Relaxed surfaces of La11B60Al6Ag (Pmm2)

Miller indices refer to the conventional cell with roughly a = 4.2 Å, b = 4.2 Å, c = 50.8 Å. A slab's termination, or an adsorbate's site, needn't be the most stable one. Unless it was free, the lattice is the bulk crystal's, which may come from another functional.

A (100) slab with AgAlB60La22 beyond the crystal's formula (Ag3Al13B180La44), relaxed in r2SCAN:
240
Lattice="4.159 0 0 0 50.7251 0 0 0 28.1207" pbc="T T F"
La 2.079 30.284 7.945
La 2.079 20.444 7.962
La 2.079 4.142 8.121
La 2.079 8.297 8.123
La 2.079 12.435 8.125
La 2.079 16.571 8.134
La 2.079 34.142 8.132
La 2.079 38.275 8.125
La 2.079 42.417 8.123
La 2.079 46.571 8.122
La 2.079 50.718 8.122
B 0 2.069 8.579
B 0 6.219 8.579
B 0 10.371 8.581
B 0 14.513 8.592
B 0 18.646 8.574
B 0 32.064 8.585
B 0 36.201 8.592
B 0 40.343 8.58
B 0 44.495 8.579
B 0 48.645 8.579
Al 0 22.137 9.542
Al 0 28.542 9.572
B 0 0.826 9.889
B 1.246 2.069 9.89
B 2.913 2.069 9.89
B 0 3.312 9.889
B 0 4.976 9.89
B 1.245 6.219 9.889
B 2.914 6.219 9.889
B 0 7.461 9.89
B 0 9.125 9.891
B 1.246 10.367 9.893
B 2.913 10.367 9.893
B 0 11.61 9.894
B 0 13.273 9.9
B 1.245 14.515 9.901
B 2.914 14.515 9.901
B 0 15.758 9.901
B 0 17.42 9.905
B 1.243 18.678 9.882
B 2.916 18.678 9.882
B 0 19.967 9.852
B 0 30.743 9.862
B 1.244 32.041 9.887
B 2.915 32.041 9.887
B 0 33.295 9.912
B 0 34.957 9.9
B 1.245 36.199 9.902
B 2.914 36.199 9.902
B 0 37.441 9.9
B 0 39.104 9.894
B 1.246 40.346 9.892
B 2.913 40.346 9.892
B 0 41.588 9.891
B 0 43.252 9.89
B 1.245 44.494 9.89
B 2.914 44.494 9.89
B 0 45.737 9.89
B 0 47.401 9.889
B 1.246 48.644 9.89
B 2.913 48.644 9.89
B 0 49.887 9.889
Ag 2.079 23.444 10.168
B 0 18.695 11.144
B 0 32.017 11.144
B 0 2.069 11.152
B 0 6.219 11.152
B 0 10.368 11.154
B 0 14.515 11.159
B 0 36.201 11.159
B 0 40.345 11.154
B 0 44.494 11.152
B 0 48.644 11.152
Al 0 27.125 11.831
La 2.079 4.144 11.922
La 2.079 8.301 11.923
La 2.079 12.435 11.926
La 2.079 16.646 11.925
La 2.079 20.597 11.923
Al 0 23.694 11.865
Al 2.079 25.443 11.906
La 2.079 30.063 11.879
La 2.079 34.072 11.92
La 2.079 38.274 11.927
La 2.079 42.414 11.923
La 2.079 46.572 11.922
La 2.079 50.718 11.922
B 0 2.069 12.815
B 0 6.221 12.815
B 0 10.373 12.816
B 0 14.531 12.818
B 0 18.711 12.812
B 0 31.998 12.812
B 0 36.181 12.818
B 0 40.34 12.816
B 0 44.492 12.815
B 0 48.645 12.815
B 0 0.827 14.06
B 1.246 2.07 14.06
B 2.913 2.07 14.06
B 0 3.313 14.06
B 0 4.978 14.06
B 1.245 6.221 14.06
B 2.914 6.221 14.06
B 0 7.465 14.06
B 0 9.131 14.06
B 1.246 10.374 14.06
B 2.913 10.374 14.06
B 0 11.62 14.06
B 0 13.29 14.06
B 1.245 14.535 14.06
B 2.914 14.535 14.06
B 0 15.783 14.06
B 0 17.458 14.06
B 1.246 18.713 14.06
B 2.913 18.713 14.06
B 0 19.989 14.06
Al 0 22.17 14.06
Ag 2.079 23.751 14.06
Al 2.079 26.989 14.06
Al 0 28.589 14.06
B 0 30.738 14.06
B 1.246 31.997 14.06
B 2.913 31.997 14.06
B 0 33.252 14.06
B 0 34.928 14.06
B 1.245 36.177 14.06
B 2.914 36.177 14.06
B 0 37.423 14.06
B 0 39.092 14.06
B 1.246 40.338 14.06
B 2.913 40.338 14.06
B 0 41.582 14.06
B 0 43.248 14.06
B 1.245 44.492 14.06
B 2.914 44.492 14.06
B 0 45.735 14.06
B 0 47.4 14.06
B 1.246 48.643 14.06
B 2.913 48.643 14.06
B 0 49.887 14.06
B 0 2.069 15.306
B 0 6.221 15.306
B 0 10.373 15.305
B 0 14.531 15.303
B 0 18.711 15.309
B 0 31.998 15.309
B 0 36.181 15.303
B 0 40.34 15.305
B 0 44.492 15.306
B 0 48.645 15.306
La 2.079 4.144 16.198
La 2.079 8.301 16.198
La 2.079 12.435 16.195
La 2.079 16.646 16.196
La 2.079 20.597 16.198
Al 2.079 25.443 16.215
La 2.079 30.063 16.241
La 2.079 34.072 16.201
La 2.079 38.274 16.193
La 2.079 42.414 16.198
La 2.079 46.572 16.198
La 2.079 50.718 16.198
Al 0 23.694 16.256
Al 0 27.125 16.29
B 0 2.069 16.969
B 0 6.219 16.969
B 0 10.368 16.966
B 0 14.515 16.962
B 0 18.695 16.977
B 0 32.017 16.977
B 0 36.201 16.962
B 0 40.345 16.967
B 0 44.494 16.969
B 0 48.644 16.969
Ag 2.079 23.444 17.953
B 0 0.826 18.231
B 1.246 2.069 18.231
B 2.913 2.069 18.231
B 0 3.312 18.231
B 0 4.976 18.231
B 1.245 6.219 18.232
B 2.914 6.219 18.232
B 0 7.461 18.231
B 0 9.125 18.23
B 1.246 10.367 18.228
B 2.913 10.367 18.228
B 0 11.61 18.227
B 0 13.273 18.22
B 1.245 14.515 18.22
B 2.914 14.515 18.22
B 0 15.758 18.22
B 0 17.42 18.216
B 1.243 18.678 18.238
B 2.916 18.678 18.238
B 1.244 32.041 18.233
B 2.915 32.041 18.233
B 0 33.295 18.208
B 0 34.957 18.221
B 1.245 36.199 18.219
B 2.914 36.199 18.219
B 0 37.441 18.22
B 0 39.104 18.227
B 1.246 40.346 18.229
B 2.913 40.346 18.229
B 0 41.588 18.23
B 0 43.252 18.231
B 1.245 44.494 18.231
B 2.914 44.494 18.231
B 0 45.737 18.231
B 0 47.401 18.232
B 1.246 48.644 18.231
B 2.913 48.644 18.231
B 0 49.887 18.231
B 0 19.967 18.269
B 0 30.743 18.259
Al 0 28.542 18.548
Al 0 22.137 18.578
B 0 2.069 19.542
B 0 6.219 19.542
B 0 10.371 19.54
B 0 14.513 19.529
B 0 18.646 19.547
B 0 32.064 19.535
B 0 36.201 19.529
B 0 40.343 19.54
B 0 44.495 19.542
B 0 48.645 19.542
La 2.079 4.142 19.999
La 2.079 8.297 19.997
La 2.079 12.435 19.996
La 2.079 16.571 19.987
La 2.079 34.142 19.989
La 2.079 38.275 19.996
La 2.079 42.417 19.998
La 2.079 46.571 19.999
La 2.079 50.718 19.998
La 2.079 20.444 20.158
La 2.079 30.284 20.175
